Relaxed crystal structures

YbPt2 (Fd-3m), relaxed in r2SCAN+D4:
{"group": "Fd-3m", "origin": 2, "cell": {"a": 7.595}, "sites": [["Yb", "8b", 0.375, 0.375, 0.375], ["Pt", "16c", 0, 0, 0]]}

PtTe2 (P21/c), relaxed in r2SCAN+D4:
{"group": "P2_1/c", "cell": {"a": 4.083, "b": 6.341, "c": 6.478, "beta": 116.85}, "sites": [["Pt", "2a", 0, 0, 0], ["Te", "4e", 0.2643, 0.6216, 0.2113]]}

HgPt3Se2 (R-3m), relaxed in r2SCAN+D4:
{"group": "R-3m", "cell": {"a": 5.536, "c": 15.885}, "sites": [["Hg", "3a", 0, 0, 0], ["Pt", "9e", 0.5, 0, 0], ["Se", "6c", 0, 0, 0.2167]]}

PtSe2 (P21/c), relaxed in r2SCAN+D4:
{"group": "P2_1/c", "cell": {"a": 4.244, "b": 5.677, "c": 5.857, "beta": 104.97}, "sites": [["Pt", "2a", 0, 0, 0], ["Se", "4e", 0.184, 0.6107, 0.1549]]}
